Relaxed structures from a DFT study of an N vacancy near the interface of Al2SiO5 on GaN(0001)

They can include metastable forms and reference structures, such as a clean host or a free molecule. Learned potentials proposed many of the starting structures, and made any amorphous part.

A reaction's end (Al30Ga75H5N74O76Si15, charge +2), relaxed in r2SCAN:
275
Lattice="11.4785 0 0 -0.4415 11.47 0 0.5053 -0.5656 23.5528" pbc="T T T"
N 3.575 0.917 0.036
N 0.985 10.133 0.038
N 0.455 1.66 0.069
N 2.677 3.959 0.08
N 8.05 5.548 0.092
N 10.269 7.842 0.066
N 7.223 8.591 0.059
N 9.368 10.862 0.086
Ga 8.449 0.716 0.504
Ga 5.373 1.482 0.494
Ga 7.554 3.727 0.549
Ga 3.617 7.523 0.525
Ga 10.67 3.009 0.635
Ga 4.486 4.511 0.572
Ga 1.395 5.294 0.608
Ga 9.861 5.995 0.597
Ga 6.673 6.816 0.63
Ga 0.575 8.324 0.647
Ga 5.836 9.823 0.561
Ga 2.804 10.549 0.587
Ga 2.23 2.19 0.684
Ga 8.923 9.072 0.726
Ga -0.345 11.371 0.711
N 8.452 0.68 2.49
N 5.378 1.437 2.49
N 7.578 3.734 2.52
N 3.594 7.552 2.532
N 5.827 9.871 2.532
N 2.274 2.187 2.621
N 10.666 2.976 2.59
N 4.489 4.495 2.551
N 1.403 5.292 2.574
N 9.805 6.033 2.567
N 6.698 6.803 2.592
N 0.541 8.326 2.588
N 8.925 9.092 2.647
N 2.738 10.612 2.564
N -0.368 11.37 2.635
Ga 5.814 3.229 3.142
Ga 6.699 0.173 3.159
Ga 3.624 0.919 3.183
Ga 0.499 1.695 3.225
Ga 8.889 2.461 3.164
Ga 2.727 4.001 3.169
Ga 11.121 4.763 3.199
Ga 8.026 5.52 3.17
Ga 4.922 6.284 3.164
Ga 1.863 7.056 3.222
Ga 10.253 7.807 3.221
Ga 7.134 8.585 3.2
Ga 4.062 9.326 3.158
Ga 0.978 10.106 3.219
Ga 9.329 10.889 3.218
N 6.7 0.165 5.137
N 8.895 2.454 5.134
N 5.813 3.236 5.115
N 2.719 3.997 5.143
N 8.023 5.52 5.138
N 4.919 6.286 5.137
N 4.049 9.335 5.138
N 3.607 0.928 5.188
N 0.502 1.689 5.187
N 11.118 4.752 5.157
N 1.843 7.06 5.183
N 10.239 7.823 5.179
N 7.125 8.591 5.164
N 0.955 10.114 5.183
N 9.338 10.884 5.173
Ga 5.402 1.462 5.718
Ga 2.259 2.232 5.74
Ga 11.54 -0.096 5.813
Ga 8.46 0.681 5.788
Ga 10.653 2.974 5.772
Ga 7.578 3.736 5.752
Ga 4.486 4.508 5.752
Ga 1.4 5.271 5.776
Ga 9.79 6.029 5.759
Ga 6.684 6.793 5.753
Ga 3.618 7.558 5.794
Ga 0.522 8.332 5.814
Ga 8.892 9.093 5.782
Ga 5.795 9.853 5.79
Ga 2.726 10.58 5.761
N 5.377 1.472 7.714
N 10.664 2.965 7.735
N 7.574 3.724 7.719
N 4.475 4.504 7.72
N 1.404 5.264 7.737
N 9.802 6.027 7.712
N 6.675 6.79 7.713
N 8.883 9.09 7.747
N 11.529 -0.097 7.791
N 8.456 0.675 7.754
N 2.259 2.224 7.774
N 3.612 7.564 7.76
N 0.532 8.361 7.784
N 5.762 9.858 7.765
N 2.719 10.608 7.788
Ga 3.608 0.94 8.015
Ga 6.682 0.172 8.337
Ga 11.118 4.748 8.34
Ga 8.021 5.528 8.293
Ga 10.224 7.816 8.329
Ga 0.478 1.687 8.38
Ga 8.904 2.463 8.367
Ga 5.803 3.264 8.353
Ga 2.731 4.024 8.38
Ga 4.924 6.274 8.38
Ga 1.849 7.048 8.363
Ga 7.107 8.572 8.356
Ga 9.31 10.854 8.42
Ga 4.017 9.318 8.473
Ga 0.952 10.149 8.451
N 8.036 5.533 10.223
N 6.623 0.204 10.268
N 8.922 2.464 10.339
N 5.793 3.257 10.312
N 11.136 4.731 10.298
N 4.932 6.216 10.347
N 1.841 7.041 10.308
N 10.219 7.793 10.279
N 7.062 8.569 10.297
N 0.505 1.677 10.355
N 2.729 4.02 10.371
N 0.923 10.178 10.44
N 9.264 10.842 10.416
H 3.713 1.272 10.521
N 3.968 9.251 10.466
Ga 9.789 6.011 10.835
Ga 0.467 8.288 10.848
Ga 2.2 2.3 10.934
Ga 7.591 3.79 10.86
Ga 6.699 6.771 10.899
Ga 5.756 9.858 10.939
Ga 8.393 0.688 10.969
Ga 5.448 1.499 10.973
Ga 10.667 2.993 10.992
Ga 1.376 5.304 10.955
Ga 8.828 9.006 11.01
Ga 11.444 -0.074 11.058
Ga 4.498 4.495 11.071
Ga 3.616 7.403 11.086
Ga 2.523 9.983 11.524
H 8.909 8.552 12.463
O 1.172 8.64 12.562
O 6.056 10.374 12.609
O 2.284 2.016 12.749
O 7.569 3.831 12.708
O 9.795 5.663 12.674
O 6.852 6.407 12.683
O 8.364 1.086 12.826
O 5.474 1.802 12.812
O 11.116 0.371 12.91
O 11.158 3.157 12.88
O 4.175 4.154 12.944
O 1.159 5.507 12.853
O 3.556 7.051 12.881
O 3.37 10.608 12.976
Al 7.152 2.26 13.434
Al 11.123 4.837 13.509
Al 8.213 5.43 13.514
Al 0.633 1.764 13.557
Al 3.903 2.23 13.635
Al 9.527 0.196 13.889
Al 2.267 6.489 13.867
O 8.194 10.095 13.981
Si 0.657 8.876 14.103
Si 6.506 10.086 14.096
Al 6.414 7.065 14.297
O 10.574 8.845 14.276
Si 4.386 4.73 14.492
Si 2.926 10.855 14.513
O 8.186 7.048 14.601
O 5.962 8.663 14.606
O 1.414 10.221 14.556
O 3.505 0.957 14.771
Al 8.936 8.639 14.798
O 8.864 4.486 14.857
O 5.64 5.608 14.858
O 1.212 7.521 14.9
O 7.21 2.423 15.094
O 4.25 3.221 15.148
O 3.021 5.426 15.138
O 6.542 -0.271 15.157
O 0.877 1.761 15.213
O 11.242 5.288 15.265
O 9.776 0.813 15.441
O 3.64 10.318 15.919
Si 9.82 4.791 16.061
Al 0.154 6.804 16.367
O 8.711 9.277 16.355
Si 6.813 2.45 16.601
Al 5.731 -0.401 16.686
Al 1.205 1.033 16.694
Al 3.881 2.34 16.738
O 5.474 1.491 16.86
O 10.127 3.444 16.942
Al 9.58 1.311 17.034
Al 2.77 5.014 17.042
O 9.74 6.165 16.961
O 0.877 10.761 16.961
O 1.666 3.589 17.1
O 6.674 3.9 17.235
O 11.246 8.301 17.158
O 2.838 1.085 17.399
O 1.5 6.267 17.372
Al 2.74 10.719 17.482
O 7.888 1.619 17.556
O 4.056 3.859 17.712
O 3.915 6.588 17.695
O 6.732 6.795 17.704
O 6.604 10.117 17.733
Si 8.223 9.699 17.783
Al 11.661 3.319 17.88
Si 0.455 9.498 17.907
O 11.336 1.445 17.955
O 9.442 -0.286 18.195
Al 8.445 6.742 18.215
O 2.075 9.099 18.174
O 4.31 10.842 18.259
Al 2.462 7.371 18.438
Si 5.348 6.895 18.509
Al 5.6 4.077 18.598
O 8.515 8.448 18.77
O 4.996 8.307 19.245
Al 5.524 10.049 19.231
O 11.252 10.145 19.188
Al 10.788 0.117 19.288
O 8.79 5.331 19.277
Al 7.552 1.708 19.413
O 11.294 4.15 19.364
O 9.149 2.571 19.53
O 5.412 5.582 19.537
O 6.195 2.783 19.628
Si 9.689 4.127 19.766
O 7.162 0.031 19.952
O 2.064 6.968 20.021
O 10.665 0.888 20.921
O 5.375 10.01 21.087
O 1.725 -0.371 21.291
O 1.393 2.559 21.296
O 2.319 4.718 21.276
O 9.383 7.273 21.301
O 6.348 7.482 21.347
O 7.625 1.926 21.366
O 4.589 2.592 21.412
O 10.026 3.851 21.387
O 2.924 9.054 21.354
O 8.059 9.823 21.365
Si 6.216 2.908 21.524
Al 0.432 4.232 21.501
O 6.676 4.451 21.495
Al 5.655 5.861 21.5
O 0.31 6.043 21.477
Si 2.392 6.348 21.471
O 4.036 6.676 21.486
Al 4.599 8.434 21.537
O 0.217 8.655 21.455
Si 6.781 10.783 21.492
Al 9.405 2.136 21.555
Al 7.926 8.107 21.716
Al 0.817 0.989 21.769
Al 3.028 3.198 21.78
Si 1.511 9.593 21.809
Si 10.869 7.318 21.861
H 4.03 0.355 22.568
H 8.52 4.991 22.625
H 9.871 10.218 22.62
N 7.176 -0.357 23.265
N 9.446 1.921 23.445
N 6.294 2.681 23.429
N 2.305 6.517 23.362
N 11.677 4.167 23.491
N 5.457 5.708 23.527
N 4.616 8.731 23.5

A reaction's end (Al30Ga75H5N74O76Si15, charge +2), relaxed in r2SCAN:
275
Lattice="11.4785 0 0 -0.4415 11.47 0 0.5053 -0.5656 23.5528" pbc="T T T"
N 3.58 0.92 0.037
N 0.99 10.137 0.044
N 0.457 1.665 0.06
N 2.683 3.966 0.069
N 8.056 5.552 0.088
N 10.274 7.844 0.063
N 7.231 8.595 0.052
N 9.372 10.867 0.084
Ga 8.453 0.721 0.503
Ga 5.384 1.49 0.481
Ga 7.558 3.731 0.544
Ga 3.623 7.521 0.511
Ga 10.673 3.014 0.63
Ga 4.492 4.512 0.567
Ga 1.398 5.295 0.603
Ga 9.866 5.997 0.592
Ga 6.679 6.82 0.623
Ga 0.578 8.323 0.64
Ga 5.848 9.83 0.551
Ga 2.81 10.55 0.581
Ga 2.229 2.2 0.668
Ga 8.929 9.075 0.722
Ga -0.345 11.38 0.704
N 8.455 0.685 2.489
N 5.392 1.446 2.474
N 7.585 3.739 2.516
N 4.494 4.497 2.547
N 3.6 7.55 2.526
N 5.841 9.879 2.528
N 2.273 2.2 2.603
N 10.673 2.98 2.585
N 1.408 5.297 2.569
N 9.811 6.037 2.562
N 6.705 6.809 2.587
N 0.544 8.326 2.585
N 8.933 9.097 2.644
N 2.744 10.617 2.584
N -0.368 11.381 2.632
Ga 3.639 0.957 3.137
Ga 5.822 3.235 3.147
Ga 4.088 9.313 3.12
Ga 6.703 0.184 3.164
Ga 0.507 1.706 3.229
Ga 8.896 2.467 3.163
Ga 2.732 4.008 3.172
Ga 11.126 4.766 3.198
Ga 8.032 5.524 3.167
Ga 4.931 6.282 3.162
Ga 1.868 7.057 3.219
Ga 10.254 7.807 3.22
Ga 7.145 8.587 3.199
Ga 0.958 10.106 3.188
Ga 9.327 10.896 3.219
N 6.694 0.177 5.14
N 3.617 0.959 5.149
N 8.904 2.459 5.128
N 5.816 3.235 5.115
N 2.724 3.997 5.14
N 8.029 5.527 5.133
N 4.925 6.295 5.133
N 4.065 9.335 5.14
N 0.517 1.696 5.186
N 11.124 4.758 5.152
N 1.85 7.067 5.179
N 10.249 7.831 5.178
N 7.132 8.596 5.162
N 0.957 10.122 5.193
N 9.342 10.89 5.172
Ga 2.745 10.628 5.454
Ga 11.535 -0.073 5.822
Ga 8.46 0.691 5.791
Ga 5.391 1.469 5.761
Ga 2.275 2.233 5.783
Ga 10.662 2.979 5.775
Ga 7.585 3.74 5.75
Ga 4.491 4.511 5.753
Ga 1.407 5.271 5.778
Ga 9.796 6.032 5.761
Ga 6.692 6.797 5.756
Ga 3.618 7.553 5.798
Ga 0.53 8.327 5.822
Ga 8.901 9.099 5.787
Ga 5.818 9.866 5.796
N 5.374 1.491 7.717
N 10.672 2.969 7.732
N 7.593 3.734 7.709
N 4.479 4.511 7.712
N 1.404 5.285 7.732
N 9.809 6.031 7.709
N 6.682 6.795 7.713
N 8.894 9.094 7.749
N 11.519 -0.085 7.789
N 8.45 0.682 7.75
N 2.262 2.249 7.758
N 3.614 7.563 7.758
N 0.536 8.364 7.785
N 5.779 9.859 7.761
Ga 6.673 0.189 8.349
Ga 11.125 4.75 8.346
Ga 8.031 5.531 8.298
Ga 10.222 7.811 8.342
N 2.744 10.701 8.285
Ga 3.648 1.125 8.437
Ga 0.494 1.701 8.393
Ga 8.914 2.468 8.374
Ga 5.827 3.281 8.35
Ga 2.727 4.046 8.39
Ga 4.936 6.265 8.387
Ga 1.852 7.052 8.388
Ga 7.125 8.571 8.367
Ga 9.295 10.867 8.43
Ga 4.094 9.259 8.505
Ga 0.865 10.133 8.49
H 2.749 10.689 9.314
N 8.04 5.527 10.224
N 6.599 0.21 10.27
N 8.942 2.461 10.339
N 5.811 3.262 10.296
N 11.143 4.726 10.298
N 4.94 6.209 10.346
N 1.843 7.024 10.326
N 10.212 7.778 10.288
N 7.063 8.567 10.302
N 0.546 1.662 10.353
N 2.732 4.003 10.366
N 9.252 10.847 10.415
N 3.98 9.215 10.508
N 0.886 10.137 10.491
Ga 2.38 2.151 10.828
Ga 9.789 5.991 10.843
Ga 5.299 1.488 10.886
Ga 7.596 3.775 10.86
Ga 6.705 6.764 10.903
Ga 0.456 8.252 10.882
Ga 8.366 0.695 10.97
Ga 10.711 2.973 10.983
Ga 1.394 5.263 10.965
Ga 8.827 9.011 11.016
Ga 5.758 9.868 10.959
Ga 11.435 -0.066 11.065
Ga 4.499 4.476 11.056
Ga 3.626 7.373 11.11
Ga 2.507 9.919 11.596
H 8.921 8.576 12.472
O 1.192 8.604 12.594
O 6.097 10.373 12.619
O 2.313 1.988 12.698
O 7.562 3.824 12.707
O 9.793 5.651 12.683
O 6.857 6.406 12.686
O 8.36 1.086 12.825
O 5.45 1.79 12.758
O 11.118 0.375 12.91
O 11.172 3.154 12.874
O 4.18 4.16 12.934
O 1.159 5.51 12.859
O 3.568 7.039 12.905
O 3.404 10.537 13.017
Al 7.116 2.243 13.401
Al 0.671 1.764 13.517
Al 11.129 4.826 13.507
Al 8.207 5.414 13.518
Al 3.903 2.215 13.607
Al 9.532 0.212 13.888
Al 2.267 6.483 13.877
O 8.211 10.103 14.007
Si 0.664 8.863 14.132
Si 6.522 10.085 14.111
Al 6.416 7.061 14.301
O 10.582 8.822 14.293
Si 4.387 4.724 14.48
Si 2.937 10.839 14.532
O 8.189 7.043 14.607
O 5.975 8.662 14.617
O 1.416 10.217 14.566
O 3.522 0.945 14.763
Al 8.938 8.633 14.807
O 8.841 4.478 14.875
O 5.638 5.604 14.859
O 1.221 7.511 14.928
O 7.176 2.411 15.067
O 4.246 3.211 15.129
O 3.022 5.415 15.141
O 6.542 -0.276 15.171
O 0.902 1.751 15.18
O 11.234 5.28 15.265
O 9.787 0.82 15.444
O 3.64 10.311 15.943
Si 9.813 4.788 16.062
Al 0.146 6.795 16.378
O 8.716 9.257 16.372
Si 6.805 2.447 16.581
Al 5.726 -0.401 16.695
Al 1.2 1.029 16.671
Al 3.877 2.333 16.715
O 5.469 1.489 16.863
O 10.125 3.444 16.95
Al 9.579 1.323 17.032
Al 2.767 5.006 17.03
O 9.743 6.163 16.965
O 0.87 10.759 16.967
O 1.662 3.583 17.09
O 6.672 3.896 17.222
O 11.249 8.291 17.178
O 2.831 1.084 17.388
O 1.497 6.254 17.379
O 7.884 1.623 17.543
Al 2.736 10.724 17.496
O 4.054 3.855 17.697
O 3.915 6.597 17.696
O 6.731 6.798 17.712
O 6.6 10.113 17.739
Si 8.221 9.698 17.792
O 11.337 1.445 17.947
Al 11.663 3.316 17.878
Si 0.453 9.497 17.916
O 9.437 -0.283 18.198
Al 8.446 6.747 18.216
O 2.074 9.101 18.184
O 4.306 10.848 18.275
Al 2.457 7.369 18.434
Si 5.345 6.897 18.514
Al 5.597 4.075 18.583
O 8.508 8.45 18.787
Al 5.524 10.051 19.235
O 11.25 10.148 19.196
Al 10.788 0.121 19.279
O 8.793 5.333 19.277
O 4.996 8.306 19.264
Al 7.553 1.71 19.398
O 11.299 4.147 19.367
O 9.15 2.571 19.524
O 5.408 5.577 19.535
O 6.201 2.791 19.625
Si 9.69 4.127 19.761
O 7.163 0.036 19.948
O 2.07 6.98 20.024
O 10.669 0.892 20.916
O 5.383 10.015 21.092
O 1.734 -0.368 21.294
O 1.4 2.562 21.289
O 2.323 4.722 21.268
O 9.389 7.278 21.298
O 6.355 7.482 21.347
O 7.628 1.925 21.361
O 4.595 2.596 21.406
O 10.025 3.852 21.384
O 2.934 9.06 21.364
O 8.067 9.831 21.364
Al 9.406 2.137 21.548
Si 6.223 2.913 21.511
Al 0.434 4.234 21.488
O 6.687 4.455 21.492
Al 5.662 5.86 21.491
O 0.313 6.045 21.473
Si 2.398 6.351 21.468
O 4.042 6.677 21.489
Al 4.609 8.433 21.523
O 0.226 8.657 21.46
Si 6.788 10.791 21.487
Al 7.933 8.114 21.706
Al 0.82 0.993 21.759
Al 3.034 3.203 21.769
Si 1.518 9.597 21.81
Si 10.874 7.32 21.857
H 4.035 0.351 22.569
H 8.526 4.992 22.621
H 9.871 10.223 22.617
N 7.183 -0.353 23.262
N 9.45 1.924 23.442
N 6.3 2.687 23.421
N 2.309 6.519 23.359
N 11.682 4.169 23.484
N 5.465 5.708 23.522
N 4.624 8.733 23.503

A reaction's end (Al30Ga75H5N74O76Si15, charge +2), relaxed in HSE06:
275
Lattice="11.4785 0 0 -0.4415 11.47 0 0.5053 -0.5656 23.5528" pbc="T T T"
N 3.566 0.916 0.048
N 0.447 1.657 0.079
N 2.67 3.956 0.094
N 8.042 5.542 0.102
N 10.263 7.837 0.079
N 7.213 8.585 0.07
N 0.976 10.131 0.052
N 9.357 10.857 0.095
Ga 8.438 0.71 0.508
Ga 5.364 1.476 0.502
Ga 3.609 7.521 0.53
Ga 10.66 3.005 0.638
Ga 7.546 3.721 0.553
Ga 4.479 4.506 0.58
Ga 1.387 5.291 0.616
Ga 9.851 5.992 0.606
Ga 6.666 6.81 0.639
Ga 5.828 9.82 0.566
Ga 2.795 10.548 0.596
Ga 2.222 2.187 0.694
Ga 0.566 8.322 0.656
Ga 8.914 9.068 0.731
Ga -0.357 11.369 0.718
N 8.442 0.679 2.493
N 5.37 1.435 2.497
N 7.57 3.731 2.524
N 3.587 7.552 2.536
N 5.818 9.871 2.536
N 2.266 2.186 2.629
N 10.657 2.975 2.592
N 4.482 4.494 2.557
N 1.396 5.292 2.579
N 9.796 6.032 2.573
N 6.69 6.802 2.599
N 0.534 8.327 2.595
N 2.731 10.612 2.572
N -0.377 11.371 2.64
N 8.916 9.092 2.651
Ga 5.806 3.228 3.146
Ga 6.691 0.172 3.163
Ga 3.617 0.919 3.19
Ga 0.49 1.696 3.227
Ga 8.88 2.46 3.166
Ga 2.72 4.001 3.171
Ga 11.113 4.761 3.199
Ga 8.018 5.518 3.171
Ga 4.913 6.283 3.167
Ga 1.856 7.056 3.223
Ga 10.244 7.807 3.222
Ga 7.125 8.586 3.201
Ga 4.055 9.325 3.161
Ga 0.97 10.107 3.221
Ga 9.319 10.89 3.219
N 6.692 0.168 5.139
N 8.886 2.455 5.133
N 5.804 3.237 5.117
N 2.712 3.998 5.143
N 8.014 5.521 5.138
N 4.909 6.287 5.139
N 4.041 9.337 5.139
N 3.6 0.931 5.196
N 0.495 1.693 5.186
N 11.11 4.753 5.155
N 1.837 7.063 5.181
N 10.231 7.827 5.178
N 7.115 8.595 5.163
N 0.949 10.118 5.182
N 9.329 10.889 5.172
Ga 5.396 1.464 5.722
Ga 2.25 2.237 5.741
Ga 7.57 3.737 5.749
Ga 6.676 6.797 5.746
Ga 11.533 -0.091 5.809
Ga 8.452 0.685 5.789
Ga 10.644 2.976 5.768
Ga 4.478 4.509 5.753
Ga 1.394 5.273 5.77
Ga 9.783 6.031 5.752
Ga 3.609 7.561 5.793
Ga 0.517 8.336 5.806
Ga 8.883 9.099 5.774
Ga 5.787 9.857 5.79
Ga 2.719 10.582 5.76
N 5.371 1.476 7.718
N 10.655 2.968 7.728
N 7.565 3.726 7.714
N 4.466 4.505 7.721
N 1.399 5.269 7.726
N 9.795 6.033 7.702
N 6.667 6.798 7.704
N 8.874 9.101 7.736
N 11.523 -0.088 7.785
N 8.445 0.682 7.754
N 2.253 2.231 7.775
N 3.602 7.569 7.759
N 0.53 8.368 7.772
N 5.754 9.865 7.765
N 2.715 10.615 7.783
Ga 3.601 0.947 8.005
Ga 6.675 0.177 8.342
Ga 11.114 4.751 8.324
Ga 8.012 5.532 8.274
Ga 10.218 7.829 8.301
Ga 7.101 8.579 8.345
Ga 0.472 1.696 8.375
Ga 8.897 2.47 8.365
Ga 5.796 3.268 8.353
Ga 2.719 4.033 8.384
Ga 4.917 6.278 8.369
Ga 1.837 7.049 8.358
Ga 0.947 10.156 8.437
Ga 9.305 10.864 8.41
Ga 4.01 9.323 8.469
N 8.028 5.54 10.2
N 10.219 7.815 10.242
N 6.62 0.21 10.277
N 0.5 1.692 10.349
N 8.916 2.475 10.338
N 5.789 3.269 10.314
N 11.129 4.735 10.271
N 4.928 6.221 10.332
N 1.821 7.041 10.303
N 7.061 8.577 10.286
N 2.71 4.04 10.377
N 0.922 10.195 10.421
N 9.264 10.858 10.403
H 3.72 1.283 10.523
N 3.964 9.252 10.464
Ga 9.79 6.031 10.772
Ga 0.462 8.306 10.821
Ga 2.185 2.324 10.94
Ga 7.589 3.803 10.854
Ga 6.696 6.777 10.874
Ga 5.755 9.862 10.939
Ga 11.444 -0.058 11.041
Ga 8.394 0.699 10.963
Ga 5.458 1.515 10.984
Ga 10.663 3.011 10.99
Ga 1.34 5.314 10.989
Ga 8.832 9.017 10.982
Ga 4.484 4.505 11.059
Ga 3.601 7.399 11.058
Ga 2.519 9.997 11.508
H 8.953 8.583 12.443
O 1.177 8.683 12.533
O 9.798 5.739 12.591
O 6.069 10.338 12.619
O 2.286 2.028 12.748
O 7.589 3.845 12.711
O 6.859 6.413 12.656
O 8.365 1.08 12.829
O 5.501 1.822 12.824
O 3.531 6.993 12.839
O 11.12 0.383 12.897
O 11.15 3.172 12.867
O 4.17 4.15 12.938
O 1.076 5.501 12.883
O 3.355 10.655 12.954
Al 7.18 2.274 13.451
Al 8.253 5.456 13.45
Al 0.625 1.788 13.551
Al 3.913 2.252 13.619
Al 10.98 4.84 13.58
Al 2.257 6.44 13.837
Al 9.54 0.183 13.871
O 8.233 10.066 13.975
Si 0.694 8.903 14.077
Si 6.546 10.063 14.097
Al 6.432 7.05 14.275
O 10.621 8.776 14.303
Si 4.389 4.733 14.482
O 1.413 10.265 14.537
Si 2.928 10.889 14.493
O 9.229 4.494 14.643
O 8.203 7.006 14.573
O 6.007 8.645 14.617
O 3.524 0.987 14.769
O 5.645 5.607 14.835
Al 8.967 8.597 14.804
O 1.345 7.591 14.875
O 7.303 2.489 15.111
O 4.288 3.226 15.134
O 3.022 5.408 15.133
O 6.596 -0.289 15.161
O 0.878 1.761 15.206
O 11.316 5.44 15.334
O 9.789 0.765 15.435
O 3.652 10.336 15.886
Si 9.879 4.874 16.061
Al 0.358 6.897 16.292
O 8.702 9.24 16.353
Si 6.864 2.443 16.611
Al 1.22 1.062 16.695
Al 3.932 2.315 16.699
Al 5.315 11.049 16.672
O 5.525 1.476 16.828
O 10.152 3.535 16.931
O 9.525 6.167 16.931
Al 9.575 1.156 17.044
O 0.9 10.778 16.967
O 1.655 3.585 17.133
Al 2.78 4.988 17.061
O 11.283 8.298 17.131
O 6.695 3.876 17.268
O 2.865 1.09 17.377
O 1.553 6.281 17.393
Al 2.756 10.726 17.454
O 7.922 1.598 17.572
O 4.072 3.828 17.692
O 3.922 6.556 17.721
O 6.696 6.77 17.742
O 6.608 10.085 17.742
Si 8.216 9.637 17.787
O 11.303 1.431 17.939
Al 11.631 3.331 17.878
Si 0.483 9.498 17.895
O 9.454 -0.35 18.201
Al 8.398 6.692 18.237
O 2.098 9.097 18.154
O 4.326 10.83 18.232
Al 2.503 7.377 18.473
Al 5.597 4.057 18.611
Si 5.329 6.869 18.551
O 8.496 8.404 18.78
Al 5.517 10.029 19.23
O 11.271 10.13 19.174
Al 10.797 0.092 19.298
O 8.786 5.321 19.33
O 4.956 8.291 19.261
Al 7.547 1.702 19.437
O 11.287 4.129 19.387
O 9.137 2.563 19.568
O 6.183 2.765 19.645
O 5.387 5.553 19.568
Si 9.687 4.117 19.79
O 7.16 0.021 19.959
O 2.065 6.976 20.044
O 10.666 0.875 20.92
O 5.37 9.998 21.082
O 1.708 -0.379 21.306
O 1.392 2.556 21.316
O 2.309 4.715 21.294
O 9.381 7.279 21.326
O 7.61 1.911 21.383
O 4.579 2.589 21.428
O 10.029 3.84 21.409
O 6.337 7.469 21.357
O 2.918 9.06 21.375
O 8.045 9.811 21.377
Si 6.204 2.898 21.541
Al 0.427 4.227 21.519
O 6.658 4.44 21.515
Al 5.64 5.851 21.526
O 0.315 6.045 21.495
Si 2.376 6.345 21.493
O 4.023 6.672 21.51
O 0.214 8.65 21.474
Si 6.771 10.772 21.496
Al 9.396 2.13 21.556
Al 4.587 8.428 21.553
Al 7.915 8.097 21.73
Al 0.811 0.987 21.78
Al 3.021 3.198 21.797
Si 1.503 9.59 21.828
Si 10.866 7.316 21.877
H 4.021 0.356 22.582
H 8.511 4.984 22.637
H 9.858 10.212 22.631
N 7.164 -0.365 23.269
N 9.438 1.913 23.449
N 6.286 2.673 23.441
N 2.295 6.515 23.376
N 11.67 4.165 23.506
N 5.449 5.703 23.542
N 4.607 8.73 23.512
